Relaxed structures from a DFT study of Nb at the Σ3 (110) twist grain boundary in bcc Mo

They can include metastable forms and reference structures, such as a clean host or a free molecule. Learned potentials proposed many of the starting structures, and made any amorphous part.

A periodic cell (Mo155Nb), relaxed in r2SCAN with the first 24 atoms held:
156
Lattice="7.7178 5.4573 0 -7.7178 5.4573 0 -1.2939 -1.0299 29.1011" pbc="T T T"
Mo -3.859 4.106 0.008
Mo 3.859 4.106 0.008
Mo -3.859 6.834 0.008
Mo 3.859 6.834 0.008
Mo -1.278 2.285 0.075
Mo 1.276 3.164 0.08
Mo -1.278 5.014 0.075
Mo 6.44 5.014 0.075
Mo -6.442 5.892 0.08
Mo 1.276 5.893 0.08
Mo -1.278 7.742 0.075
Mo 1.276 8.621 0.08
Mo -3.873 1.317 26.81
Mo 1.288 2.204 26.816
Mo -3.873 4.046 26.81
Mo 3.845 4.046 26.81
Mo -6.43 4.932 26.816
Mo 1.288 4.933 26.816
Mo -3.873 6.774 26.81
Mo 1.288 7.661 26.816
Mo -1.293 0.379 26.88
Mo -1.293 3.108 26.88
Mo -1.293 5.836 26.88
Mo -1.293 8.565 26.88
Mo 0 1.364 2.285
Mo 2.575 2.279 2.271
Mo -2.574 3.183 2.271
Mo 0 4.093 2.284
Mo -5.143 5.007 2.271
Mo 2.575 5.008 2.271
Mo -2.574 5.912 2.271
Mo 5.144 5.911 2.271
Mo 0 6.821 2.285
Mo 2.574 7.736 2.271
Mo -2.574 8.64 2.271
Mo 0 9.55 2.284
Mo -1.288 2.281 4.498
Mo 1.287 3.185 4.498
Mo -3.86 4.097 4.492
Mo 3.858 4.097 4.492
Mo -1.288 5.009 4.499
Mo 6.43 5.009 4.498
Mo -6.431 5.914 4.497
Mo 1.287 5.913 4.497
Mo -3.859 6.826 4.492
Mo 3.859 6.825 4.493
Mo -1.288 7.738 4.498
Mo 1.287 8.642 4.497
Mo -0.001 1.371 6.725
Mo 2.574 2.28 6.727
Mo -2.576 3.19 6.726
Mo -0.002 4.1 6.725
Mo -5.143 5.008 6.727
Mo 2.574 5.008 6.727
Mo -2.577 5.919 6.724
Mo 5.14 5.919 6.723
Mo -0.001 6.828 6.726
Mo 2.574 7.737 6.726
Mo -2.577 8.649 6.724
Mo -0.002 9.557 6.725
Mo -1.291 2.287 8.953
Mo 1.285 3.189 8.954
Mo -3.862 4.102 8.958
Mo 3.857 4.103 8.958
Mo -1.289 5.015 8.955
Mo 6.428 5.015 8.954
Mo -6.433 5.918 8.951
Mo 1.286 5.918 8.954
Mo -3.861 6.832 8.957
Mo 3.856 6.83 8.96
Mo -1.289 7.743 8.951
Mo 1.285 8.647 8.952
Mo -0.003 1.377 11.169
Mo 2.572 2.292 11.175
Mo -2.577 3.192 11.182
Mo -0.002 4.106 11.17
Mo -5.145 5.013 11.173
Mo 2.569 5.015 11.184
Mo -2.574 5.921 11.174
Mo 5.138 5.92 11.181
Mo 0.001 6.838 11.171
Mo 2.569 7.744 11.184
Mo -2.577 8.65 11.179
Mo -0.006 9.559 11.164
Mo -6.468 5.921 13.34
Mo -1.287 2.315 13.375
Mo 1.276 3.179 13.389
Mo -3.858 4.089 13.436
Mo 3.856 4.087 13.445
Mo -1.274 5.04 13.37
Mo 6.431 5.035 13.375
Mo 1.277 5.912 13.386
Mo -3.848 6.819 13.425
Mo 3.856 6.816 13.444
Mo -1.273 7.765 13.373
Mo 1.279 8.655 13.39
Mo -0.037 1.318 15.684
Mo -2.586 2.2 15.744
Mo -0.012 4.043 15.682
Mo -2.57 4.922 15.743
Mo 5.129 4.935 15.744
Nb -5.158 5.806 15.725
Mo -0.01 6.766 15.681
Mo -2.589 7.664 15.739
Mo -0.02 9.491 15.68
Mo -5.145 3.056 15.758
Mo 2.574 3.115 15.757
Mo 2.573 5.818 15.757
Mo -1.294 0.38 17.948
Mo 1.273 2.209 17.945
Mo -1.293 5.836 17.946
Mo 1.274 7.659 17.949
Mo -1.294 8.566 17.945
Mo -1.292 3.107 17.954
Mo -3.864 4.014 17.956
Mo 3.852 4.02 17.958
Mo -6.449 4.929 17.959
Mo 1.272 4.938 17.951
Mo 3.855 6.74 17.963
Mo -3.859 6.751 17.969
Mo -0.01 1.296 20.166
Mo -2.577 2.206 20.172
Mo -5.152 3.107 20.17
Mo 2.562 3.112 20.171
Mo -0.01 4.024 20.165
Mo -2.576 4.932 20.174
Mo 5.142 4.933 20.171
Mo -5.154 5.839 20.17
Mo 2.563 5.838 20.169
Mo -0.01 6.753 20.163
Mo -2.579 7.662 20.165
Mo -0.008 9.481 20.159
Mo -1.292 0.385 22.403
Mo -3.865 1.298 22.399
Mo 1.276 2.203 22.398
Mo -1.293 3.114 22.406
Mo -3.865 4.027 22.398
Mo 3.853 4.027 22.396
Mo -6.441 4.931 22.398
Mo 1.275 4.931 22.399
Mo -1.294 5.843 22.402
Mo -3.865 6.756 22.398
Mo 1.275 7.66 22.397
Mo -1.293 8.572 22.407
Mo -0.009 1.301 24.62
Mo -2.577 2.204 24.619
Mo -5.154 3.119 24.609
Mo 2.564 3.119 24.609
Mo -7.727 4.029 24.619
Mo -0.009 4.03 24.619
Mo -2.578 4.933 24.62
Mo 5.14 4.933 24.621
Mo -5.154 5.848 24.608
Mo 2.564 5.847 24.608
Mo -0.009 6.758 24.621
Mo -2.578 7.661 24.619

A periodic cell (Mo155Nb), relaxed in r2SCAN with the first 24 atoms held:
156
Lattice="7.7178 5.4573 0 -7.7178 5.4573 0 -1.2939 -1.0299 29.1011" pbc="T T T"
Mo -3.859 4.106 0.008
Mo 3.859 4.106 0.008
Mo -3.859 6.834 0.008
Mo 3.859 6.834 0.008
Mo -1.278 2.285 0.075
Mo 1.276 3.164 0.08
Mo -1.278 5.014 0.075
Mo 6.44 5.014 0.075
Mo -6.442 5.892 0.08
Mo 1.276 5.893 0.08
Mo -1.278 7.742 0.075
Mo 1.276 8.621 0.08
Mo -3.873 1.317 26.81
Mo 1.288 2.204 26.816
Mo -3.873 4.046 26.81
Mo 3.845 4.046 26.81
Mo -6.43 4.932 26.816
Mo 1.288 4.933 26.816
Mo -3.873 6.774 26.81
Mo 1.288 7.661 26.816
Mo -1.293 0.379 26.88
Mo -1.293 3.108 26.88
Mo -1.293 5.836 26.88
Mo -1.293 8.565 26.88
Mo 0 1.361 2.284
Mo 2.575 2.276 2.271
Mo -2.574 3.179 2.271
Mo 0 4.089 2.285
Mo -5.143 5.004 2.271
Mo 2.574 5.004 2.271
Mo -2.574 5.908 2.271
Mo 5.144 5.908 2.271
Mo 0 6.818 2.284
Mo 2.574 7.733 2.271
Mo -2.574 8.637 2.271
Mo 0 9.547 2.285
Mo -1.288 2.274 4.499
Mo 1.287 3.178 4.498
Mo -3.86 4.09 4.493
Mo 3.858 4.09 4.493
Mo -1.288 5.002 4.498
Mo 6.429 5.003 4.498
Mo -6.431 5.907 4.498
Mo 1.287 5.906 4.498
Mo -3.859 6.819 4.492
Mo 3.858 6.819 4.493
Mo -1.288 7.731 4.499
Mo 1.287 8.635 4.497
Mo -0.002 1.36 6.725
Mo 2.573 2.27 6.728
Mo -2.577 3.181 6.725
Mo -0.002 4.09 6.725
Mo -5.144 4.998 6.726
Mo 2.574 4.999 6.726
Mo -2.578 5.91 6.725
Mo 5.141 5.91 6.726
Mo -0.002 6.818 6.725
Mo 2.573 7.726 6.726
Mo -2.577 8.639 6.725
Mo -0.002 9.547 6.726
Mo -1.291 2.274 8.955
Mo 1.286 3.176 8.952
Mo -3.863 4.088 8.957
Mo 3.857 4.089 8.961
Mo -1.29 5.002 8.953
Mo 6.427 5.002 8.955
Mo -6.434 5.905 8.954
Mo 1.285 5.905 8.953
Mo -3.861 6.818 8.959
Mo 3.856 6.817 8.958
Mo -1.29 7.731 8.953
Mo 1.284 8.635 8.951
Mo -0.004 1.361 11.169
Mo 2.57 2.271 11.183
Mo -2.578 3.171 11.175
Mo -0.003 4.09 11.169
Mo -5.15 4.999 11.175
Mo 2.572 5 11.182
Mo -2.58 5.907 11.173
Mo 5.142 5.905 11.185
Mo 0 6.823 11.164
Mo 2.57 7.727 11.18
Mo -2.576 8.633 11.184
Mo -0.006 9.545 11.17
Mo -1.255 5.011 13.335
Mo -1.282 2.297 13.387
Mo 1.283 3.158 13.379
Mo -3.879 4.073 13.423
Mo 3.856 4.077 13.446
Mo 6.436 5.016 13.381
Mo -6.449 5.891 13.374
Mo 1.282 5.894 13.381
Mo -3.863 6.804 13.441
Mo 3.855 6.804 13.446
Mo -1.282 7.735 13.382
Mo 1.268 8.621 13.378
Mo 0.003 1.31 15.682
Mo -5.142 3.106 15.746
Mo 0.028 4.034 15.683
Nb -2.571 4.954 15.722
Mo 0.006 6.777 15.678
Mo -0.002 9.501 15.68
Mo -2.585 2.196 15.751
Mo 2.574 3.114 15.752
Mo 5.133 4.95 15.751
Mo -5.158 5.847 15.75
Mo 2.577 5.836 15.753
Mo -2.587 7.708 15.753
Mo -1.283 3.115 17.948
Mo -6.437 4.947 17.946
Mo 1.282 4.947 17.948
Mo 1.281 7.675 17.946
Mo -1.286 8.581 17.948
Mo -1.283 0.387 17.952
Mo 1.281 2.218 17.954
Mo -3.866 4.027 17.968
Mo 3.854 4.036 17.964
Mo -1.281 5.853 17.958
Mo -3.862 6.763 17.957
Mo 3.857 6.757 17.959
Mo -0.004 1.302 20.165
Mo -2.572 2.214 20.172
Mo -5.149 3.121 20.165
Mo 2.567 3.12 20.171
Mo -0.004 4.031 20.167
Mo -2.573 4.945 20.171
Mo 5.145 4.945 20.171
Mo -5.152 5.851 20.173
Mo 2.566 5.85 20.17
Mo -0.006 6.761 20.159
Mo -2.575 7.675 20.171
Mo -0.003 9.488 20.163
Mo -1.29 0.392 22.405
Mo -3.862 1.306 22.397
Mo 1.278 2.209 22.4
Mo -1.29 3.121 22.404
Mo -3.862 4.034 22.398
Mo 3.855 4.034 22.399
Mo -6.438 4.937 22.396
Mo 1.277 4.938 22.397
Mo -1.291 5.85 22.404
Mo -3.862 6.763 22.398
Mo 1.278 7.666 22.4
Mo -1.29 8.578 22.403
Mo -0.007 1.304 24.619
Mo -2.576 2.207 24.62
Mo -5.152 3.123 24.608
Mo 2.566 3.123 24.608
Mo -7.726 4.033 24.621
Mo -0.008 4.033 24.62
Mo -2.576 4.936 24.619
Mo 5.142 4.936 24.619
Mo -5.152 5.851 24.609
Mo 2.566 5.851 24.609
Mo -0.008 6.762 24.619
Mo -2.576 7.665 24.62

A periodic cell (Mo155Nb), relaxed in r2SCAN with the first 24 atoms held:
156
Lattice="7.7178 5.4573 0 -7.7178 5.4573 0 -1.2939 -1.0299 29.1011" pbc="T T T"
Mo -3.859 4.106 0.008
Mo 3.859 4.106 0.008
Mo -3.859 6.834 0.008
Mo 3.859 6.834 0.008
Mo -1.278 2.285 0.075
Mo 1.276 3.164 0.08
Mo -1.278 5.014 0.075
Mo 6.44 5.014 0.075
Mo -6.442 5.892 0.08
Mo 1.276 5.893 0.08
Mo -1.278 7.742 0.075
Mo 1.276 8.621 0.08
Mo -3.873 1.317 26.81
Mo 1.288 2.204 26.816
Mo -3.873 4.046 26.81
Mo 3.845 4.046 26.81
Mo -6.43 4.932 26.816
Mo 1.288 4.933 26.816
Mo -3.873 6.774 26.81
Mo 1.288 7.661 26.816
Mo -1.293 0.379 26.88
Mo -1.293 3.108 26.88
Mo -1.293 5.836 26.88
Mo -1.293 8.565 26.88
Mo 0.001 1.361 2.284
Mo 2.576 2.275 2.272
Mo -2.573 3.179 2.271
Mo 0.001 4.089 2.285
Mo -5.142 5.003 2.271
Mo 2.575 5.004 2.271
Mo -2.573 5.907 2.272
Mo 5.145 5.908 2.271
Mo 0.001 6.818 2.284
Mo 2.576 7.733 2.272
Mo -2.573 8.636 2.271
Mo 0.001 9.546 2.285
Mo -1.287 2.273 4.499
Mo 1.288 3.177 4.497
Mo -3.858 4.09 4.493
Mo 3.86 4.09 4.493
Mo -1.287 5.002 4.497
Mo 6.431 5.003 4.498
Mo -6.429 5.906 4.498
Mo 1.288 5.906 4.498
Mo -3.858 6.819 4.492
Mo 3.859 6.819 4.491
Mo -1.287 7.731 4.499
Mo 1.289 8.635 4.497
Mo 0.001 1.361 6.726
Mo 2.576 2.269 6.727
Mo -2.575 3.18 6.723
Mo 0.001 4.088 6.728
Mo -5.142 4.998 6.727
Mo 2.576 4.998 6.726
Mo -2.576 5.908 6.726
Mo 5.144 5.91 6.727
Mo 0 6.817 6.725
Mo 2.576 7.726 6.728
Mo -2.575 8.638 6.723
Mo 0.001 9.546 6.726
Mo -1.286 2.271 8.958
Mo 1.289 3.178 8.952
Mo -3.86 4.089 8.963
Mo 3.86 4.09 8.957
Mo -1.289 4.999 8.953
Mo 6.429 4.999 8.95
Mo -6.43 5.905 8.952
Mo 1.288 5.905 8.953
Mo -3.858 6.819 8.956
Mo 3.861 6.819 8.959
Mo -1.288 7.729 8.952
Mo 1.286 8.632 8.952
Mo -0.006 1.365 11.159
Mo 2.578 2.276 11.181
Mo -2.574 3.175 11.183
Mo -0.001 4.091 11.168
Mo -5.137 4.995 11.171
Mo 2.578 5.004 11.178
Mo -2.573 5.903 11.181
Mo 5.144 5.903 11.183
Mo -0.003 6.813 11.163
Mo 2.576 7.725 11.181
Mo -2.574 8.632 11.175
Mo -0.001 9.543 11.17
Mo -1.277 2.291 13.384
Mo 1.276 3.189 13.377
Mo 3.865 4.081 13.449
Mo -1.276 5.018 13.377
Mo 6.424 5.007 13.38
Nb -6.427 5.886 13.407
Mo 1.276 5.892 13.378
Mo -3.83 6.814 13.447
Mo -1.279 7.74 13.378
Mo 1.275 8.59 13.376
Mo -3.849 4.07 13.453
Mo 3.86 6.804 13.451
Mo -0.022 1.316 15.707
Mo -5.146 3.117 15.748
Mo 2.57 3.096 15.744
Mo -0.007 4.043 15.685
Mo -2.579 4.946 15.747
Mo -0.004 6.77 15.684
Mo -2.578 7.682 15.749
Mo -0.008 9.502 15.689
Mo -2.593 2.218 15.751
Mo 5.125 4.948 15.754
Mo -5.118 5.839 15.797
Mo 2.572 5.834 15.75
Mo -1.291 3.12 17.95
Mo 1.28 4.943 17.944
Mo -1.288 5.847 17.948
Mo 1.279 7.673 17.945
Mo -1.291 8.576 17.946
Mo -1.293 0.39 17.954
Mo 1.277 2.22 17.954
Mo -3.86 4.023 17.964
Mo 3.853 4.028 17.957
Mo -6.442 4.942 17.956
Mo -3.863 6.757 17.959
Mo 3.851 6.76 17.957
Mo -0.008 1.303 20.165
Mo -2.576 2.214 20.172
Mo -5.153 3.117 20.17
Mo 2.566 3.116 20.168
Mo -0.007 4.032 20.165
Mo -2.576 4.944 20.17
Mo 5.141 4.943 20.169
Mo -5.152 5.846 20.171
Mo 2.565 5.846 20.168
Mo -0.006 6.759 20.162
Mo -2.574 7.673 20.171
Mo -0.006 9.488 20.164
Mo -1.292 0.391 22.405
Mo -3.864 1.304 22.398
Mo 1.277 2.208 22.398
Mo -1.292 3.12 22.404
Mo -3.864 4.033 22.399
Mo 3.854 4.033 22.399
Mo -6.441 4.935 22.398
Mo 1.277 4.936 22.397
Mo -1.291 5.848 22.405
Mo -3.864 6.761 22.399
Mo 1.277 7.664 22.398
Mo -1.292 8.577 22.403
Mo -0.009 1.304 24.619
Mo -2.577 2.206 24.619
Mo -5.153 3.122 24.608
Mo 2.564 3.122 24.608
Mo -7.726 4.032 24.62
Mo -0.008 4.032 24.619
Mo -2.577 4.935 24.62
Mo 5.141 4.935 24.619
Mo -5.153 5.851 24.609
Mo 2.564 5.85 24.608
Mo -0.009 6.761 24.619
Mo -2.577 7.664 24.619

A periodic cell (Mo155Nb), relaxed in r2SCAN with the first 24 atoms held:
156
Lattice="7.7178 5.4573 0 -7.7178 5.4573 0 -1.2939 -1.0299 29.1011" pbc="T T T"
Mo -3.859 4.106 0.008
Mo 3.859 4.106 0.008
Mo -3.859 6.834 0.008
Mo 3.859 6.834 0.008
Mo -1.278 2.285 0.075
Mo 1.276 3.164 0.08
Mo -1.278 5.014 0.075
Mo 6.44 5.014 0.075
Mo -6.442 5.892 0.08
Mo 1.276 5.893 0.08
Mo -1.278 7.742 0.075
Mo 1.276 8.621 0.08
Mo -3.873 1.317 26.81
Mo 1.288 2.204 26.816
Mo -3.873 4.046 26.81
Mo 3.845 4.046 26.81
Mo -6.43 4.932 26.816
Mo 1.288 4.933 26.816
Mo -3.873 6.774 26.81
Mo 1.288 7.661 26.816
Mo -1.293 0.379 26.88
Mo -1.293 3.108 26.88
Mo -1.293 5.836 26.88
Mo -1.293 8.565 26.88
Mo 0 1.362 2.285
Mo 2.574 2.277 2.271
Mo -2.574 3.181 2.272
Mo 0 4.091 2.284
Mo -5.144 5.006 2.272
Mo 2.574 5.006 2.271
Mo -2.574 5.91 2.271
Mo 5.143 5.91 2.271
Mo -0.001 6.82 2.285
Mo 2.574 7.735 2.271
Mo -2.575 8.638 2.272
Mo -0.001 9.548 2.284
Mo -1.289 2.277 4.498
Mo 1.286 3.181 4.498
Mo -3.86 4.094 4.492
Mo 3.858 4.094 4.491
Mo -1.289 5.006 4.499
Mo 6.429 5.006 4.499
Mo -6.432 5.909 4.496
Mo 1.286 5.909 4.497
Mo -3.86 6.822 4.493
Mo 3.857 6.822 4.493
Mo -1.289 7.735 4.498
Mo 1.286 8.639 4.498
Mo -0.003 1.367 6.728
Mo 2.573 2.275 6.724
Mo -2.578 3.186 6.725
Mo -0.003 4.095 6.726
Mo -5.144 5.004 6.728
Mo 2.571 5.003 6.729
Mo -2.577 5.915 6.725
Mo 5.139 5.914 6.724
Mo -0.003 6.823 6.726
Mo 2.573 7.732 6.725
Mo -2.579 8.643 6.726
Mo -0.003 9.552 6.725
Mo 1.285 5.915 8.949
Mo -1.293 2.278 8.952
Mo 1.282 3.185 8.958
Mo -3.863 4.094 8.956
Mo 3.853 4.094 8.959
Mo -1.291 5.008 8.953
Mo 6.426 5.009 8.954
Mo -6.433 5.914 8.952
Mo -3.862 6.824 8.963
Mo 3.854 6.824 8.958
Mo -1.29 7.739 8.953
Mo 1.284 8.642 8.951
Mo -0.004 1.369 11.169
Mo 2.568 2.28 11.183
Mo -2.582 3.181 11.183
Mo 0.002 4.095 11.157
Mo -5.151 5.008 11.181
Mo 2.569 5.009 11.183
Mo -2.586 5.918 11.169
Mo 5.135 5.909 11.178
Mo -0.004 6.832 11.17
Mo 2.569 7.738 11.175
Mo -2.582 8.646 11.18
Mo -0.002 9.562 11.163
Mo -1.278 2.277 13.373
Mo 1.273 3.174 13.389
Mo -3.891 4.072 13.447
Nb -1.293 5.044 13.405
Mo 6.438 5.031 13.374
Mo -6.445 5.902 13.383
Mo 1.291 5.915 13.385
Mo 3.85 6.804 13.449
Mo -1.279 7.794 13.373
Mo 1.276 8.638 13.383
Mo 3.852 4.08 13.45
Mo -3.875 6.813 13.451
Mo -0.003 1.307 15.685
Mo -2.582 2.21 15.739
Mo 0.01 4.033 15.706
Mo 5.135 4.934 15.742
Mo 0.001 6.761 15.694
Mo -2.58 7.648 15.738
Mo -0.004 9.492 15.686
Mo -5.15 3.086 15.755
Mo 2.583 3.093 15.758
Mo -2.609 4.926 15.788
Mo -5.149 5.823 15.755
Mo 2.582 5.818 15.76
Mo -1.29 0.38 17.945
Mo 1.281 2.205 17.95
Mo -6.439 4.935 17.947
Mo 1.281 7.663 17.946
Mo -1.29 8.567 17.945
Mo -1.287 3.104 17.954
Mo -3.861 4.019 17.957
Mo 3.86 4.016 17.956
Mo 1.283 4.933 17.955
Mo -1.286 5.839 17.956
Mo 3.858 6.748 17.957
Mo -3.864 6.753 17.963
Mo -0.005 1.294 20.164
Mo -2.574 2.208 20.169
Mo -5.153 3.11 20.171
Mo 2.567 3.111 20.172
Mo -0.004 4.023 20.166
Mo -2.575 4.936 20.172
Mo 5.144 4.936 20.169
Mo -5.15 5.839 20.168
Mo 2.568 5.838 20.168
Mo -0.006 6.752 20.164
Mo -2.573 7.665 20.171
Mo -0.006 9.481 20.162
Mo -1.291 0.387 22.404
Mo -3.863 1.299 22.399
Mo 1.278 2.202 22.398
Mo -1.291 3.115 22.404
Mo -3.862 4.028 22.399
Mo 3.855 4.028 22.398
Mo -6.44 4.932 22.399
Mo 1.278 4.932 22.398
Mo -1.29 5.845 22.404
Mo -3.863 6.756 22.399
Mo 1.279 7.66 22.396
Mo -1.29 8.573 22.404
Mo -0.008 1.302 24.619
Mo -2.576 2.204 24.619
Mo -5.153 3.119 24.608
Mo 2.565 3.119 24.608
Mo -7.725 4.03 24.619
Mo -0.008 4.03 24.619
Mo -2.577 4.932 24.62
Mo 5.142 4.933 24.619
Mo -5.153 5.848 24.608
Mo 2.566 5.848 24.607
Mo -0.008 6.758 24.62
Mo -2.576 7.662 24.619

A periodic cell (Mo155Nb), relaxed in r2SCAN with the first 24 atoms held:
156
Lattice="7.7178 5.4573 0 -7.7178 5.4573 0 -1.2939 -1.0299 29.1011" pbc="T T T"
Mo -3.859 4.106 0.008
Mo 3.859 4.106 0.008
Mo -3.859 6.834 0.008
Mo 3.859 6.834 0.008
Mo -1.278 2.285 0.075
Mo 1.276 3.164 0.08
Mo -1.278 5.014 0.075
Mo 6.44 5.014 0.075
Mo -6.442 5.892 0.08
Mo 1.276 5.893 0.08
Mo -1.278 7.742 0.075
Mo 1.276 8.621 0.08
Mo -3.873 1.317 26.81
Mo 1.288 2.204 26.816
Mo -3.873 4.046 26.81
Mo 3.845 4.046 26.81
Mo -6.43 4.932 26.816
Mo 1.288 4.933 26.816
Mo -3.873 6.774 26.81
Mo 1.288 7.661 26.816
Mo -1.293 0.379 26.88
Mo -1.293 3.108 26.88
Mo -1.293 5.836 26.88
Mo -1.293 8.565 26.88
Mo 0 1.362 2.285
Mo 2.575 2.276 2.271
Mo -2.573 3.18 2.272
Mo 0 4.09 2.284
Mo -5.143 5.005 2.272
Mo 2.575 5.005 2.272
Mo -2.574 5.909 2.271
Mo 5.144 5.908 2.271
Mo 0 6.819 2.285
Mo 2.575 7.734 2.271
Mo -2.574 8.637 2.272
Mo 0 9.547 2.285
Mo -1.288 2.275 4.497
Mo 1.288 3.179 4.498
Mo -3.859 4.092 4.492
Mo 3.859 4.092 4.492
Mo -1.288 5.004 4.499
Mo 6.43 5.005 4.499
Mo -6.43 5.908 4.497
Mo 1.288 5.908 4.496
Mo -3.859 6.821 4.494
Mo 3.859 6.821 4.494
Mo -1.288 7.733 4.498
Mo 1.287 8.636 4.498
Mo 0 1.364 6.727
Mo 2.575 2.272 6.727
Mo -2.576 3.184 6.727
Mo -0.001 4.092 6.724
Mo -5.143 5 6.727
Mo 2.574 5 6.729
Mo -2.577 5.912 6.725
Mo 5.141 5.912 6.724
Mo -0.002 6.82 6.727
Mo 2.574 7.729 6.726
Mo -2.576 8.641 6.725
Mo -0.001 9.549 6.724
Mo -6.433 5.906 8.95
Mo -1.289 2.277 8.954
Mo 1.287 3.179 8.958
Mo -3.863 4.09 8.957
Mo 3.859 4.094 8.957
Mo -1.291 5.006 8.959
Mo 6.429 5.006 8.953
Mo 1.285 5.907 8.953
Mo -3.861 6.821 8.956
Mo 3.857 6.821 8.959
Mo -1.288 7.736 8.951
Mo 1.285 8.636 8.952
Mo -0.004 1.365 11.169
Mo 2.564 2.28 11.168
Mo -2.577 3.176 11.182
Mo -0.002 4.093 11.171
Mo -5.149 5.001 11.181
Mo 2.572 5.006 11.183
Mo -2.568 5.903 11.167
Mo 5.144 5.911 11.18
Mo 0 6.823 11.169
Mo 2.569 7.73 11.18
Mo -2.574 8.639 11.182
Mo -0.002 9.551 11.163
Mo -1.276 2.293 13.38
Mo 1.274 3.173 13.384
Mo 3.856 4.105 13.449
Mo -1.275 5.018 13.38
Mo 6.443 5.028 13.38
Mo -6.461 5.888 13.381
Mo 1.274 5.898 13.385
Mo 3.857 6.807 13.449
Mo -1.26 7.759 13.378
Mo 1.272 8.62 13.384
Mo -3.859 4.051 13.45
Nb -3.861 6.805 13.46
Mo -0.008 1.316 15.687
Mo -2.584 2.213 15.749
Mo -0.005 4.042 15.686
Mo 5.133 4.947 15.747
Mo 0 6.768 15.686
Mo -0.004 9.5 15.685
Mo -5.142 3.101 15.753
Mo 2.574 3.108 15.76
Mo -2.585 4.94 15.752
Mo -5.151 5.827 15.771
Mo 2.574 5.834 15.756
Mo -2.574 7.68 15.767
Mo -1.288 0.387 17.948
Mo -1.289 3.116 17.95
Mo -6.437 4.943 17.944
Mo 1.279 7.671 17.948
Mo -1.29 8.573 17.943
Mo 1.277 2.217 17.951
Mo -3.86 4.024 17.961
Mo 3.854 4.03 17.961
Mo 1.279 4.943 17.95
Mo -1.287 5.842 17.951
Mo -3.862 6.756 17.963
Mo 3.856 6.756 17.959
Mo -0.006 1.3 20.162
Mo -2.574 2.212 20.171
Mo -5.152 3.117 20.168
Mo 2.566 3.117 20.17
Mo -0.006 4.03 20.165
Mo -2.575 4.941 20.171
Mo 5.144 4.941 20.169
Mo -5.151 5.845 20.17
Mo 2.566 5.846 20.17
Mo -0.007 6.759 20.162
Mo -2.575 7.671 20.17
Mo -0.006 9.487 20.166
Mo -1.291 0.391 22.405
Mo -3.863 1.303 22.398
Mo 1.278 2.206 22.398
Mo -1.291 3.119 22.404
Mo -3.863 4.032 22.398
Mo 3.855 4.032 22.398
Mo -6.44 4.935 22.397
Mo 1.277 4.936 22.397
Mo -1.291 5.848 22.405
Mo -3.863 6.761 22.398
Mo 1.278 7.663 22.399
Mo -1.291 8.576 22.403
Mo -0.008 1.303 24.619
Mo -2.577 2.206 24.62
Mo -5.153 3.121 24.608
Mo 2.565 3.121 24.608
Mo -7.726 4.032 24.619
Mo -0.008 4.032 24.619
Mo -2.577 4.935 24.619
Mo 5.141 4.935 24.619
Mo 2.565 5.85 24.608
Mo -5.153 5.85 24.608
Mo -0.008 6.761 24.619
Mo -2.577 7.664 24.62
